Relaxed structures: Fm-3m PtSn2(111) on P63/mmc Ru(0001)

1 cell of PtSn2(111) on 3 of Ru(0001), with [1-10] along [1-100]; the film is strained by +2.4% and +2.4% in the plane and −2.8% along its normal. The learned potential PET-MAD placed the film on the substrate, for up to three pairs of terminations. DFT then relaxed up to 6 Å on each side of the interface, with the rest of the substrate held and the rest of the film rigid, and the same atoms of each slab alone.

The interface (4 Pt, 18 Ru and 8 Sn atoms), relaxed in r2SCAN+rVV10:
30
Lattice="0 4.6751 0 -4.0487 -2.3375 0 0 0 38.4" pbc="T T F"
Ru -4.048 -0.78 6.648
Ru -2.698 1.557 6.648
Ru -1.349 3.895 6.648
Ru -2.699 -1.558 8.7
Ru -1.349 0.78 8.7
Ru 0 3.117 8.7
Ru -2.7 1.557 10.852
Ru -0.001 1.557 10.852
Ru -1.35 3.895 10.852
Ru -4.046 0.78 13.002
Ru -1.349 0.778 13
Ru -2.696 3.117 13.003
Ru -4.045 -0.78 15.102
Ru -2.694 1.557 15.12
Ru -1.344 3.893 15.142
Ru -2.743 -1.569 17.17
Ru -4.011 0.733 17.18
Ru -1.32 0.822 17.184
Sn -1.346 3.89 19.357
Pt -4.038 -0.774 19.887
Sn -2.692 1.565 20.908
Sn -0.018 1.523 22.719
Pt -2.719 1.518 23.683
Sn -1.366 3.864 24.519
Sn -2.714 1.525 26.408
Pt -1.364 3.863 27.276
Sn -0.017 1.527 28.127
Sn -1.366 3.856 30.085
Pt -0.018 1.516 30.809
Sn -2.722 1.515 31.865

The strained slab of Fm-3m PtSn2(111) alone (4 Pt and 8 Sn atoms), relaxed in r2SCAN+rVV10:
12
Lattice="0 4.6751 0 -4.0487 -2.3375 0 0 0 25.92" pbc="T T F"
Sn -1.315 -0.72 6.601
Pt -4.033 -0.753 7.638
Sn -2.682 1.589 8.328
Sn -0.014 1.536 10.288
Pt -2.709 1.544 11.136
Sn -1.355 3.889 12.016
Sn -2.704 1.551 13.906
Pt -1.354 3.889 14.774
Sn -0.006 1.553 15.624
Sn -1.356 3.881 17.583
Pt -0.008 1.542 18.307
Sn -2.712 1.541 19.363
